Computed properties of Cs2CaBr2I2 (I4/mmm)

Cs2CaBr2I2 was modelled from Cs2CaCl2I2 (I4/mmm; itself a constructed crystal) by replacing Cl by Br.

Structure relaxed by r2SCAN in our DFT code. Also run on that structure: the hybrid HSE06 (VASP) and the hybrid HISS+SOC (our DFT code). Relaxed separately: PBEsol (our DFT code).

Computing times, on virtual CPUs of a shared AMD EPYC server
Method | k-points | One run
r2SCAN (our DFT code) | 5×5×5 | 58 s on 1 CPU
PBEsol (our DFT code) | 5×5×5 | 32 s on 1 CPU
HISS+SOC (our DFT code) | 3×3×3 | 2.1 min on 4 CPUs
HSE06 (VASP) | 3×3×3 | not given
HSE06+BSE (VASP) | 4×4×4 | not given
One run is the wall time to compute the 7-atom cell from scratch, at fixed geometry with those k-points, plus any analysis of its bands, orbitals and charges, which differs between methods. The time of a method with +BSE in its name includes its semilocal bands and screening, but not the run whose gap it borrows.

The formation energy's elemental references include the Br2 molecule and the I2 molecule. HISS is a doubly range-separated hybrid on PBE, with exact exchange only at middle range.

The crystal is tetragonal (I4/mmm). Its primitive cell in POSCAR format:
Cs2CaBr2I2
1.0
0 0 5.7132
-5.7132 0 0
2.8566 -9.6364 2.8566
Br Ca I Cs
2 1 2 2
Direct
0.5 0 0
0 0.5 0
0 0 0
0.1626 0.8374 0.6747
0.8374 0.1626 0.3253
0.364 0.636 0.272
0.636 0.364 0.728

Ca has 4 Br at 2.86 and 2 I at 3.13 Å.

Property | Method and value
Band gap (eV) | r2SCAN gives 4.77, HSE06 gives 5.16, PBEsol gives 4.12, HISS+SOC gives 5.24
Formation energy (eV/atom) | r2SCAN gives −2.171, PBEsol gives −1.953
Volume per atom (Å³) | r2SCAN gives 44.93, PBEsol gives 42.87
Mean static permittivity | r2SCAN gives 6.5, PBEsol gives 7.5
Bulk modulus (GPa) | PBEsol gives 15
Harmonic-mean electron mass (m_e) | r2SCAN gives 0.737, PBEsol gives 0.431
Mean electronic permittivity | r2SCAN gives 2.88, PBEsol gives 3.17

In r2SCAN the gap is nearly direct; the valence edge is mainly I p. r2SCAN+D4 in our DFT code has no result, as its dispersion term jumps near this geometry. Excitons were added by the Bethe-Salpeter equation (HSE06+BSE, in VASP), on PBEsol bands moved rigidly to the gap of HSE06. The equation's k-mesh and limited bands can put its refractive index 5% off, or 10% near the absorption edge. HSE06's gap is often 1 to 3 eV too narrow in a wide-gap crystal, and about 1 eV in a thin film, which puts the excitons too low by as much, and an index up to 15% too high. In HSE06+BSE, the mean refractive index at 589 nm is 1.95.

At 0 K, r2SCAN finds no imaginary vibration at the zone centre.